Relaxed surfaces of LaNb7O12 (P21/c)

Miller indices refer to the conventional cell with roughly a = 10.9 Å, b = 9.3 Å, c = 10.4 Å, beta = 104.4°. A slab's termination, or an adsorbate's site, needn't be the most stable one. Unless it was free, the lattice is the bulk crystal's, which may come from another functional.

A (011) slab (8 La, 56 Nb and 96 O atoms), relaxed in r2SCAN with the first 66 atoms held:
160
Lattice="10.7973 0 0 2.5638 13.6191 0 0 0 29.6715" pbc="T T F"
Nb 12.505 10.455 12.044
Nb 5.151 3.639 12.137
Nb 1.172 0.081 12.182
O 4.509 1.553 12.383
O 8.354 5.075 12.379
O 5.791 8.354 12.374
Nb 7.808 3.076 12.569
Nb 4.364 9.979 12.57
O 3.236 11.651 12.744
O 7.463 1.008 12.947
O 11.261 4.553 12.923
O 8.745 7.747 12.871
Nb 7.538 9.417 12.857
Nb 9.925 6.154 12.971
O 6.27 11.08 13.019
Nb 10.891 2.482 13.092
O 3.246 3.996 13.271
O 11.672 7.154 13.375
O 10.39 0.456 13.496
Nb 2.769 1.95 13.504
O 9.051 10.687 13.546
O 6.28 3.675 13.818
O 5.003 13.546 13.846
O 3.721 6.763 13.874
Nb 2.454 8.434 13.858
O 11.959 10.101 14.021
O 9.09 2.661 14.267
La 7.327 12.767 14.376
Nb 8.643 0.777 14.526
O 3.989 9.679 14.543
La 6.045 6.17 14.606
O 1.297 2.618 14.763
O 9.515 5.69 14.836
O 10.797 12.499 14.836
O 6.937 8.761 14.908
O 4.245 1.701 15.128
La 2.188 5.21 15.065
Nb 10.388 10.603 15.145
La 3.47 12.231 15.296
O 9.941 8.718 15.405
O 7.072 1.278 15.65
Nb 5.78 2.946 15.814
O 4.512 4.617 15.798
O 5.794 11.452 15.826
O 1.954 7.705 15.853
O 9.979 0.693 16.126
Nb 5.465 9.43 16.168
O 8.64 10.924 16.175
O 7.359 4.226 16.296
O 4.988 7.384 16.4
Nb 8.14 8.897 16.58
O 1.964 0.3 16.653
Nb 9.106 5.226 16.7
O 7.77 6.827 16.748
O 11.568 10.372 16.725
Nb 0.695 1.963 16.815
O 10.286 3.633 16.801
O 7.562 13.348 16.928
Nb 3.869 1.401 17.101
Nb 11.223 8.304 17.102
O 2.443 3.026 17.298
O 10.677 6.305 17.293
O 3.725 9.827 17.289
Nb 3.083 7.74 17.534
Nb 7.062 11.299 17.49
Nb 6.526 0.924 17.627
O 6.898 2.364 8.177
La 8.815 13.514 8.264
O 6.768 9.219 8.373
O 10.097 3.058 8.707
O 9.605 8.663 8.885
La 3.338 5.889 9.026
Nb 8.366 10.181 8.957
O 7.328 12.039 8.982
O 1.964 1.615 9.083
O 5.552 5.112 9.094
Nb 10.415 4.853 9.315
Nb 5.51 3.127 9.387
O 1.964 7.918 9.375
O 10.034 11.64 9.449
O 8.474 4.778 9.455
O 4.982 1.109 9.642
O 1.432 4.406 9.608
Nb 8.147 2.733 9.774
O 7.854 0.586 9.946
O 4.549 7.686 9.909
O 12.82 11.009 10.013
Nb 3.24 9.305 10.06
Nb 0.468 2.109 10.224
Nb 6.443 8.784 10.217
Nb 11.663 12.591 10.235
O 10.581 0.173 10.442
O 7.486 7.104 10.37
O 3.762 3.541 10.515
O 4.998 10.362 10.552
Nb 3.033 1.452 10.696
Nb 6.945 5.096 10.689
Nb 9.114 8.243 10.711
O 10.422 6.34 10.882
Nb 6.751 11.496 10.919
O 5.341 13.131 11.051
Nb 6.236 1.169 11.346
O 2.633 6.063 11.254
Nb 12.179 7.735 11.338
O 10.81 9.347 11.45
O 9.455 2.522 11.469
Nb 9.401 10.969 11.497
Nb 1.988 3.962 11.625
O 8.256 12.671 11.71
Nb 4.097 7.31 11.95
O 11.186 12.195 11.964
O 5.477 5.649 12.06
Nb 4.148 4.097 17.747
O 2.726 5.751 17.667
O 2.555 12.338 17.887
O 10.391 12.87 17.926
Nb 6.222 7.467 17.984
Nb 9.607 0.324 18.176
O 8.247 2.026 18.211
Nb 6.872 3.634 18.303
O 9.515 8.756 18.259
Nb 1.989 10.215 18.338
O 5.648 5.345 18.447
O 8.682 4.845 18.635
O 5.427 11.891 18.585
Nb 4.064 13.509 18.754
Nb 9.933 3.179 18.919
Nb 5.17 9.95 18.98
O 3.232 1.037 19.124
Nb 1.266 6.311 19.052
O 4.519 7.84 19.186
O 8.374 11.303 19.197
O 11.532 4.3 19.33
Nb 7.753 9.358 19.407
Nb 1.827 2.636 19.462
Nb 4.984 2.116 19.603
O 7.349 7.197 19.622
O 11.236 10.781 19.571
O 6.183 0.449 19.707
O 3.714 3.759 19.791
Nb 9.816 12.441 19.845
Nb 10.898 8.715 19.9
O 3.222 10.301 20.03
O 11.699 13.417 20.086
O 6.317 3.474 20.278
O 10.433 6.646 20.284
Nb 2.741 8.266 20.299
O 9.465 2.491 20.625
O 2.716 6.305 20.597
O 6.237 9.713 20.579
La 5.173 5.503 20.711
O 3.515 13.019 20.654
Nb 10.844 1.158 20.842
Nb 8.613 6.872 20.954
O 8.983 8.689 21.203
O 1.613 2.162 21.345
O 12.124 9.03 21.501
La 12.482 11.47 21.455
O 10.152 12.007 21.584
O 7.443 6.013 22.036

A (010) slab (8 La, 56 Nb and 96 O atoms), relaxed in r2SCAN:
160
Lattice="10.341 0 0 -2.6769 10.4602 0 0 0 34.4775" pbc="T T F"
O 6.14 1.581 7.92
O 3.561 2.93 7.892
O 6.155 4.518 8.009
O 0.731 7.379 8.042
O 3.165 8.88 7.993
O 3.428 5.987 8.054
Nb 4.509 1.541 8.843
O 2.936 0.078 8.856
Nb 4.452 4.305 8.94
Nb 6.857 3.031 9.034
Nb 1.72 6.11 9.117
Nb 4.052 7.58 9.096
Nb 1.558 8.814 9.074
O 7.611 10.358 10.094
O 7.888 1.571 10.317
O 2.605 4.541 10.256
O 7.842 4.489 10.313
O 5.138 6.009 10.267
O 5.064 9.026 10.269
O 2.489 10.452 10.301
Nb 1.739 0.053 10.403
O 1.935 1.924 10.406
O -0.012 5.816 10.352
La 8.137 6.784 10.424
O -0.363 8.61 10.381
La -0.222 3.408 10.73
Nb 3.476 3.002 11.333
Nb 5.852 10.452 11.292
Nb 5.937 1.632 11.354
Nb 5.988 4.372 11.363
Nb 3.234 8.888 11.418
Nb 3.349 6.144 11.482
Nb 0.894 7.387 11.484
O 7.012 0.043 12.43
O 1.882 0.032 12.463
O 9.502 1.601 12.469
O 6.882 6.111 12.465
O -1.058 7.433 12.505
O 6.814 9.025 12.481
O 1.535 3.125 12.552
O 4.287 4.434 12.595
O 4.239 1.56 12.681
O -0.923 4.452 12.699
O 1.571 8.972 12.698
O 6.698 3.014 12.766
O 1.756 6.063 12.824
O 4.111 7.528 12.772
Nb -1.88 8.901 13.712
Nb 3.645 0.009 13.841
Nb 0.803 1.625 13.76
Nb 8.449 6.135 13.774
Nb 6.034 7.518 13.759
Nb 8.635 2.912 13.881
Nb 0.815 4.394 13.911
La 4.87 3.489 14.697
O 2.621 1.522 14.806
O -0.098 9.065 14.825
O 5.165 0.027 14.888
O 5.158 5.97 14.896
O 7.655 10.458 14.891
O 7.743 1.445 14.991
O 2.575 4.469 14.983
O 7.769 4.492 14.979
O -0.084 5.964 14.983
La 2.916 6.943 15.018
O 5.035 8.881 14.997
Nb -0.958 7.57 16
Nb 4.224 10.444 16.031
Nb 9.573 1.552 16.104
Nb 1.677 2.921 16.073
Nb 6.885 6.089 16.059
Nb 6.886 8.835 16.064
Nb -0.755 4.294 16.222
O 3.627 2.898 17.028
O 6.028 4.305 17.043
O 0.982 7.447 17.086
O 3.368 8.922 17.116
O 5.805 10.405 17.096
O 6.071 1.386 17.165
O 3.45 6.057 17.217
O 0.9 1.386 17.313
O 8.62 6.057 17.26
O 8.798 2.898 17.45
O 0.858 4.305 17.435
O 6.153 7.447 17.392
O -1.803 8.922 17.361
O 0.635 10.405 17.381
Nb 4.416 4.294 18.256
Nb 4.403 1.552 18.374
Nb 6.848 2.921 18.405
Nb 1.715 6.089 18.418
Nb 1.715 8.835 18.413
Nb -0.947 10.444 18.447
Nb 4.212 7.57 18.478
O 2.572 1.445 19.487
O 2.598 4.492 19.498
O 7.746 4.469 19.494
O 5.087 5.964 19.495
La 8.087 6.943 19.459
O -0.135 8.881 19.481
O -0.006 0.027 19.589
O -0.013 5.97 19.581
O 2.484 10.458 19.587
O 7.792 1.522 19.671
O 5.073 9.065 19.653
La -0.3 3.489 19.78
Nb 8.816 0.009 20.637
Nb 3.464 2.912 20.597
Nb 5.986 4.394 20.567
Nb 5.974 1.625 20.717
Nb 3.279 6.135 20.704
Nb 0.863 7.518 20.718
Nb 3.29 8.901 20.766
O 1.528 3.014 21.712
O 6.926 6.063 21.653
O -1.059 7.528 21.706
O 9.409 1.56 21.797
O 4.247 4.452 21.779
O 6.742 8.972 21.779
O 6.706 3.125 21.925
O -0.884 4.434 21.882
O 1.842 0.043 22.048
O 7.052 0.032 22.014
O 4.331 1.601 22.009
O 1.712 6.111 22.013
O 4.113 7.433 21.973
O 1.644 9.025 21.996
Nb 8.519 6.144 22.995
Nb 6.065 7.387 22.993
Nb 0.767 1.632 23.123
Nb 8.647 3.002 23.144
Nb 0.817 4.372 23.115
Nb -1.936 8.888 23.059
Nb 0.681 10.452 23.185
La 4.949 3.408 23.747
Nb 6.91 0.053 24.075
O 7.106 1.924 24.072
O 5.159 5.816 24.125
La 2.966 6.784 24.053
O 4.808 8.61 24.096
O 2.718 1.571 24.161
O 2.671 4.489 24.164
O 7.776 4.541 24.221
O -0.032 6.009 24.211
O -0.107 9.026 24.209
O 7.659 10.452 24.176
O 2.44 10.358 24.384
Nb 1.686 3.031 25.444
Nb 6.89 6.11 25.36
Nb -1.118 7.58 25.382
Nb 6.728 8.814 25.404
Nb -0.718 4.305 25.537
O 8.106 0.078 25.622
Nb 9.679 1.541 25.635
O 8.598 5.987 26.423
O 5.902 7.379 26.435
O 0.984 4.518 26.468
O -2.005 8.88 26.485
O 0.969 1.581 26.558
O 8.732 2.93 26.585

A (011) slab (8 La, 56 Nb and 96 O atoms), relaxed in r2SCAN with the first 60 atoms held:
160
Lattice="10.7973 0 0 2.5638 13.6191 0 0 0 29.213" pbc="T T F"
O 5.791 2.104 12.144
O 10.918 12.445 12.15
O 7.073 8.923 12.154
Nb 4.364 3.729 12.341
Nb 10.372 10.445 12.34
O 3.236 5.401 12.515
O 8.745 1.497 12.641
Nb 7.538 3.167 12.628
O 10.027 8.377 12.718
O 3.028 11.922 12.694
Nb 12.488 13.524 12.742
O 6.27 4.83 12.789
Nb 2.657 9.852 12.863
O 5.81 11.365 13.042
O 0.875 0.905 13.146
O 9.051 4.437 13.316
O 2.157 7.825 13.267
Nb 5.333 9.319 13.275
O 3.721 0.513 13.644
Nb 2.454 2.184 13.628
O 5.003 7.297 13.617
O 8.844 11.044 13.589
O 1.161 3.852 13.792
O 11.654 10.031 14.038
La 7.327 6.518 14.147
O 3.989 3.429 14.314
Nb 11.206 8.146 14.297
La 8.609 13.54 14.377
O 3.861 9.988 14.534
O 10.797 6.25 14.606
O 12.079 13.059 14.606
O 6.937 2.512 14.679
La 4.752 12.579 14.836
Nb 10.388 4.353 14.916
O 6.809 9.07 14.899
La 3.47 5.982 15.066
O 9.941 2.469 15.175
O 9.636 8.648 15.421
O 1.954 1.455 15.624
O 5.794 5.203 15.596
Nb 8.344 10.315 15.585
O 7.076 11.987 15.569
Nb 5.465 3.18 15.938
O 8.64 4.674 15.946
O 1.746 8.062 15.897
O 9.922 11.595 16.067
O 4.988 1.134 16.171
Nb 8.14 2.648 16.35
O 4.528 7.67 16.424
O 7.77 0.577 16.519
O 11.568 4.122 16.495
Nb 11.67 12.595 16.471
Nb 3.259 9.332 16.585
O 12.85 11.002 16.572
O 7.562 7.098 16.698
Nb 0.426 2.054 16.873
Nb 6.433 8.77 16.872
O 10.677 0.055 17.063
O 3.725 3.577 17.059
O 5.007 10.395 17.069
O 2.987 13.105 7.573
O 9.553 10.04 7.913
O 6.695 3.052 8.164
O 12.633 10.406 8.492
O 9.481 2.523 8.619
La 4.649 6.357 8.68
Nb 8.294 4.089 8.754
O 6.791 5.712 8.797
O 4.548 8.682 8.846
La 5.733 13.21 8.766
Nb 12.95 12.316 8.898
O 7.986 12.49 8.915
Nb 8.081 10.452 9.08
O 1.912 1.67 9.166
O 11.027 12.239 9.196
O 10.033 5.331 9.291
O 7.5 8.533 9.47
Nb 10.7 10.156 9.469
O 4.499 1.412 9.66
O 3.749 11.531 9.664
Nb 3.196 3.015 9.83
O 2.076 4.794 9.771
O 10.607 8.054 9.778
Nb 6.414 2.548 9.977
Nb 11.518 6.375 9.961
Nb 3.039 9.456 10.037
O 7.458 0.884 10.116
O 2.523 7.416 10.121
O 4.95 4.178 10.292
O 6.275 10.899 10.269
Nb 9.081 2.039 10.432
Nb 9.467 12.479 10.42
Nb 5.663 8.893 10.54
O 10.412 0.112 10.626
Nb 6.786 5.243 10.786
O 5.301 6.869 10.786
Nb 8.834 8.53 10.996
O 5.168 13.409 11.011
Nb 1.354 1.472 11.12
O 10.803 3.095 11.206
O 12.133 10.011 11.19
Nb 9.411 4.729 11.276
O 8.251 6.431 11.533
Nb 4.581 11.297 11.464
Nb 4.095 1.042 11.703
O 11.218 5.949 11.724
Nb 1.713 4.177 11.828
O 8.03 12.998 11.836
Nb 7.717 10.973 11.911
Nb 3.718 7.467 11.987
Nb 7.081 5.032 17.204
Nb 3.082 1.535 17.307
Nb 9.081 8.307 17.419
O 5.313 13.138 17.414
Nb 6.704 11.471 17.488
O 2.528 6.087 17.682
O 10.349 6.635 17.735
Nb 6.235 1.187 17.811
O 9.527 2.621 17.948
Nb 12.156 7.706 17.952
O 10.802 9.401 18.011
Nb 9.426 11.033 18.079
Nb 1.963 3.989 18.204
O 8.175 12.723 18.18
O 11.245 12.242 18.428
O 5.527 5.66 18.454
Nb 4.036 7.274 18.468
Nb 5.16 3.636 18.699
Nb 12.511 10.525 18.712
Nb 1.277 0.076 18.783
O 8.279 5.084 18.887
O 5.829 8.378 18.929
O 4.501 1.608 18.965
O 3.326 11.659 19.109
Nb 7.809 3.062 19.154
Nb 4.381 9.996 19.225
O 11.107 4.512 19.431
O 8.63 7.777 19.398
Nb 7.582 9.538 19.372
O 6.232 11.127 19.536
Nb 10.881 2.459 19.716
O 3.3 3.985 19.737
Nb 10.074 6.127 19.684
O 6.906 0.86 19.807
O 10.443 0.356 19.945
O 11.635 7.208 19.989
Nb 2.675 2.096 20.13
O 8.863 10.893 20.056
O 2.696 0.045 20.325
O 6.328 3.845 20.352
O 3.881 6.878 20.393
O 12.142 9.826 20.422
La 7.44 12.944 20.396
Nb 8.661 0.667 20.494
La 6.802 6.118 20.475
Nb 2.64 8.376 20.627
O 8.955 2.403 20.996
O 4.155 9.518 21.097
O 9.049 5.956 21.202
O 1.211 2.494 21.299

A (111) slab (8 La, 56 Nb and 96 O atoms), relaxed in r2SCAN with the first 66 atoms held:
160
Lattice="13.8583 0 0 4.1443 13.5839 0 0 0 27.9292" pbc="T T F"
O 9.593 4.392 11.736
Nb 7.389 10.051 11.727
Nb 7.59 0.486 11.89
Nb 9.75 2.244 11.853
O 11.854 2.176 12.009
Nb 9.261 8.029 12.047
O 11.447 12.022 12.207
O 13.475 9.707 12.338
Nb 13.473 11.953 12.324
Nb 11.562 0.134 12.357
O 8.721 11.624 12.407
O 15.642 11.618 12.415
Nb 15.574 9.513 12.495
Nb 4.026 1.624 12.705
O 17.88 13.3 12.675
Nb 13.18 3.594 12.771
O 15.19 7.524 12.801
O 3.764 9.386 12.816
O 10.668 9.368 12.838
O 5.954 11.272 12.949
O 3.615 5.351 13.121
Nb 1.28 1.142 13.183
La 12.478 7.716 13.261
O 7.753 8.793 13.28
La 5.34 7.567 13.441
O 7.667 4.853 13.525
O 14.527 4.804 13.585
O 10.069 6.723 13.598
Nb 7.353 12.7 13.586
O 5.485 2.856 13.731
Nb 9.763 4.702 13.874
O 7.325 0.745 13.973
O 2.648 2.604 13.965
O 9.577 2.604 13.965
O 11.829 4.462 13.956
Nb 9.391 0.505 14.055
O 13.669 2.352 14.198
O 4.627 0.404 14.344
Nb 2.087 6.092 14.344
O 13.229 12.068 14.331
O 11.487 0.354 14.404
La 4.1 11.224 14.488
O 15.546 9.998 14.65
Nb 4.016 4.065 14.746
La 10.821 11.075 14.668
O 5.826 13.44 14.808
O 3.486 7.519 14.98
O 5.676 9.405 15.113
O 12.63 9.423 15.091
O 8.109 11.268 15.128
Nb 5.974 1.613 15.158
Nb 1.27 3.583 15.224
O 5.419 5.492 15.254
Nb 7.725 9.278 15.434
O 7.657 7.173 15.515
O 14.577 7.168 15.522
Nb 7.593 5.074 15.572
Nb 9.826 6.839 15.605
O 9.823 9.084 15.591
O 11.852 6.77 15.722
O 7.3 3.032 15.921
Nb 14.038 10.763 15.882
Nb 11.565 4.721 16.039
Nb 9.404 2.964 16.076
O 9.561 0.815 16.194
Nb 15.91 8.74 16.202
O 9.888 9.936 7.979
O 11.883 5.75 8.408
O 6.893 9.205 8.434
La 11.59 11.663 8.634
O 8.907 7.091 8.762
Nb 8.238 10.428 9.072
Nb 10.12 8.475 9.346
O 3.566 0.772 9.365
O 7.793 0.104 9.798
La 12.738 1.958 9.824
Nb 7.495 7.943 9.824
O 9.663 11.961 9.751
O 0.672 0.442 9.897
O 10.278 2.06 9.852
O 3.892 10.799 9.941
O 2.601 5.417 10.003
Nb 12.356 6.141 10.019
O 13.885 7.373 9.974
O 11.679 9.835 10.037
Nb 9.743 0.17 10.166
O 13.685 11.627 10.224
O 15.954 13.43 10.24
Nb 13.944 9.468 10.278
Nb 15.911 11.207 10.326
O 6.914 11.568 10.263
Nb 2.244 1.573 10.54
Nb 3.87 9.039 10.84
Nb 8.21 13.197 10.838
O 12.771 4.55 10.947
O 5.815 4.841 10.919
Nb 15.792 7.257 10.87
O 11.055 7.184 10.978
Nb 3.934 4.967 11.213
O 5.936 8.742 11.166
O 3.525 3.094 11.264
O 4.006 7.046 11.338
Nb 10.092 10.544 11.295
Nb 5.472 12.668 11.329
O 7.887 6.526 11.403
O 5.493 0.754 11.639
O 14.471 2.542 11.625
O 7.7 2.599 11.597
Nb 7.663 4.586 11.684
Nb 11.489 0.667 16.231
O 11.478 2.626 16.339
O 4.694 2.68 16.267
O 13.659 4.473 16.278
O 1.769 2.1 16.594
Nb 3.97 6.145 16.613
Nb 13.236 8.209 16.611
O 6.745 0.569 16.694
O 12.313 11.531 16.713
O 15.365 12.323 16.672
O 13.369 0.333 16.815
O 3.459 10.106 16.787
Nb 1.389 0.223 16.923
O 5.664 11.787 16.856
O 3.645 0.034 17.011
Nb 15.085 5.575 17.143
Nb 7.737 11.422 17.171
O 5.334 7.645 17.347
Nb 5.594 9.685 17.334
O 9.849 11.411 17.319
Nb 3.072 3.597 17.418
O 7.319 5.302 17.628
O 9.486 7.197 17.694
O 2.474 7.253 17.695
O 11.705 8.954 17.747
Nb 9.52 9.344 17.667
Nb 9.394 5.038 17.759
Nb 7.29 7.571 17.753
O 4.626 4.79 17.99
Nb 15.909 10.802 17.993
Nb 11.12 12.732 17.963
O 8.932 3.134 18.051
O 11.321 5.194 18.133
La 6.278 3.19 18.192
O 13.579 6.898 18.254
Nb 12.958 10.359 18.471
O 1.722 4.411 18.58
Nb 3.773 0.266 18.845
O 1.78 0.361 18.754
Nb 14.929 8.414 18.864
O 4.106 2.126 18.957
O 12.504 12.253 19.145
O 9.915 13.568 19.147
O 5.479 9.995 19.246
O 7.746 11.895 19.254
La 11.508 7.342 19.386
Nb 7.423 9.741 19.417
O 7.29 7.763 19.648
O 9.671 9.27 19.598
O 16.084 9.818 19.626
O 13.249 8.981 19.905

A (101) slab (8 La, 56 Nb and 96 O atoms), relaxed in r2SCAN:
160
Lattice="9.2258 0 0 0 16.6998 0 0 0 30.4737" pbc="T T F"
O 2.453 6.678 8.026
O 3.74 9.803 8.092
O 4.549 0.329 8.603
Nb 3.719 5.222 8.663
O 2.368 12.242 8.927
Nb 3.494 8.017 9.085
O 4.589 3.35 9.155
O 2.128 15.158 9.162
Nb 3.614 10.952 9.547
O 7.245 6.271 9.645
Nb 5.611 1.553 9.668
La 0.431 6.423 9.712
O 1.934 1.457 9.86
Nb 1.406 13.673 9.861
O 2.288 4.715 9.99
O 9.175 8.984 9.997
O 4.986 12.159 10.047
Nb 6.023 4.822 10.115
Nb 3.396 16.679 10.13
O 7.089 0.341 10.334
Nb 5.726 7.554 10.44
O 0.056 12.109 10.387
O 4.513 9.321 10.499
O 2.287 7.496 10.642
Nb 3.258 2.685 10.689
O 6.923 2.979 10.675
O 4.668 15 10.772
Nb 8.134 10.531 10.976
O 0.096 14.797 10.951
Nb 3.617 5.958 11.146
O 2.421 10.536 11.116
La 8.982 1.694 11.326
Nb 5.512 13.41 11.528
O 2.254 13.493 11.523
Nb 1.076 9.014 11.644
O 6.831 8.973 11.563
O 4.58 4.25 11.74
O 9.184 4.258 11.778
Nb 5.762 16.532 11.761
O 6.801 11.877 11.954
O 2.183 16.271 11.987
O 9.197 7.246 12.234
Nb 1.094 11.746 12.172
O 4.678 7.297 12.285
O 6.731 14.626 12.328
O 2.092 2.488 12.363
Nb 5.631 2.607 12.38
Nb 0.905 14.942 12.618
Nb 3.413 0.986 12.844
Nb 8.054 5.527 12.92
La 4.442 9.616 12.907
O 6.996 1.121 12.958
O 2.459 5.528 12.979
O 4.591 13.108 13.138
Nb 7.957 8.808 13.187
O 2.269 8.593 13.322
O 0.041 13.176 13.301
Nb 1.093 4.023 13.493
O 9.113 16.213 13.508
O 6.705 4.166 13.571
Nb 8.011 11.536 13.643
O 4.591 16.099 13.599
O 2.416 11.393 13.762
O 9.097 2.39 14.003
Nb 1.186 6.755 13.981
O 6.894 6.976 13.954
O 4.522 2.336 14.104
O 6.676 10.013 14.208
Nb 1.049 9.989 14.307
O 2.131 14.43 14.294
Nb 5.759 14.536 14.339
La 4.733 5.971 14.373
O 2.382 0.817 14.785
Nb 8.055 0.785 14.751
O 9.179 8.291 14.923
Nb 3.472 12.946 14.884
O 7.032 13.027 14.9
O 4.518 8.302 15.047
Nb 8.032 3.867 15.11
O 2.356 3.665 15.204
O 6.969 15.91 15.27
O 9.131 11.273 15.427
Nb 3.419 15.708 15.364
O 2.419 6.548 15.574
Nb 8.085 6.629 15.59
O 4.566 11.285 15.55
Nb 3.442 2.091 15.723
O 6.994 2.058 15.689
Nb 1.146 5.039 16.135
La 0.12 13.604 16.1
O 6.744 5.145 16.18
Nb 5.662 9.587 16.166
O 2.063 9.562 16.266
O 9.135 0.54 16.37
O 4.484 0.486 16.47
O 2.281 12.599 16.52
Nb 5.799 12.82 16.493
O 7.029 8.182 16.712
Nb 3.398 8.039 16.83
O 9.204 3.476 16.875
O 2.092 15.409 16.903
O 4.5 3.362 16.965
Nb 5.705 15.552 16.98
O 4.654 6.399 17.173
O 6.882 10.983 17.152
O 9.204 6.467 17.335
Nb 3.344 10.767 17.287
O 2.383 1.755 17.516
O 7.072 14.047 17.495
Nb 8.026 1.889 17.63
La 9.055 9.959 17.567
Nb 3.442 14.048 17.554
Nb 5.518 4.633 17.855
Nb 1.018 0.269 18.094
O 6.705 0.387 18.11
O 2.118 4.949 18.146
O 0.065 12.278 18.189
O 4.584 12.329 18.24
Nb 5.707 7.829 18.302
O 6.796 3.304 18.487
O 2.188 7.699 18.52
Nb 1.149 3.043 18.712
O 4.571 15.317 18.696
O 9.193 15.325 18.734
Nb 5.689 10.561 18.83
Nb 0.899 6.165 18.946
O 2.218 10.602 18.91
O 6.867 6.082 18.95
La 4.369 1.181 19.147
Nb 8.23 13.617 19.327
O 7.034 9.039 19.358
O 4.709 4.778 19.522
Nb 3.521 9.045 19.498
O 0.055 4.575 19.701
Nb 7.871 0.19 19.784
O 6.9 12.079 19.832
O 2.31 16.596 19.799
O 9.126 10.254 19.975
Nb 1.113 12.021 20.034
O 2.476 2.535 20.14
O 4.669 7.467 20.087
Nb 8.009 2.896 20.344
O 0.373 7.416 20.427
Nb 1.41 14.753 20.359
O 4.562 10.591 20.477
O 6.901 14.86 20.484
O 6.547 1.419 20.613
Nb 6.019 5.902 20.612
Nb 0.998 1.322 20.806
La 5.044 13.152 20.762
O 2.632 13.304 20.829
Nb 8.227 8.623 20.926
O 6.741 4.418 21.312
O 9.202 16.225 21.319
Nb 8.106 11.559 21.389
O 6.981 7.333 21.546
Nb 8.332 14.354 21.811
O 9.162 2.547 21.871
O 8.353 9.772 22.382
O 7.066 12.897 22.448
